Relaxed crystal structures

TbBi2O4Cl (P4/mmm), relaxed in r2SCAN:
{"group": "P4/mmm", "cell": {"a": 3.869, "c": 8.989}, "sites": [["Tb", "1a", 0, 0, 0], ["Bi", "2h", 0.5, 0.5, 0.2778], ["O", "4i", 0, 0.5, 0.1546], ["Cl", "1b", 0, 0, 0.5]]}

Y2BiO4I (P4/mmm), relaxed in r2SCAN:
{"group": "P4/mmm", "cell": {"a": 4.016, "c": 9.387}, "sites": [["Bi", "1a", 0, 0, 0], ["Y", "2h", 0.5, 0.5, 0.2462], ["O", "4i", 0, 0.5, 0.1559], ["I", "1b", 0, 0, 0.5]]}

La2BiO4Cl (P4/mmm), relaxed in r2SCAN:
{"group": "P4/mmm", "cell": {"a": 4.074, "c": 9.25}, "sites": [["Bi", "1a", 0, 0, 0], ["La", "2h", 0.5, 0.5, 0.2678], ["O", "4i", 0, 0.5, 0.1563], ["Cl", "1b", 0, 0, 0.5]]}

Bi2ScO4Cl (P4/mmm), relaxed in r2SCAN:
{"group": "P4/mmm", "cell": {"a": 3.766, "c": 8.901}, "sites": [["Sc", "1a", 0, 0, 0], ["Bi", "2h", 0.5, 0.5, 0.2723], ["O", "4i", 0, 0.5, 0.1432], ["Cl", "1b", 0, 0, 0.5]]}

YBi2HO4 (P4/mmm), relaxed in r2SCAN:
{"group": "P4/mmm", "cell": {"a": 3.826, "c": 8.633}, "sites": [["Y", "1a", 0, 0, 0], ["Bi", "2h", 0.5, 0.5, 0.291], ["O", "4i", 0, 0.5, 0.1607], ["H", "1b", 0, 0, 0.5]]}
